Relaxed point defects in WV2C3 (Immm)

Each is one defect in a periodic cell, named by the atoms that it adds and removes. Nearby atoms may have rearranged, and its site needn't be the most stable one. Unless it was free, the lattice is the bulk crystal's, which may come from another functional.

One interstitial H atom (C6HV4W2), relaxed in r2SCAN with the lattice free:
13
Lattice="-3.0348 0 -4.2287 1.531 4.6359 -2.1237 6.124 9.2717 -8.4949" pbc="T T T"
V 1.79 7.503 -10.662
C 3.09 9.276 -10.629
V 4.774 10.933 -10.622
C 6.163 12.322 -10.626
V 0.259 6.412 -8.539
C 1.587 7.745 -8.531
W 5.949 9.276 -8.378
W 1.392 4.64 -6.467
C 3.101 6.229 -6.378
C -1.475 1.534 -4.284
V 0.181 2.982 -4.25
C 1.449 4.64 -4.288
H 2.479 4.64 -3.906
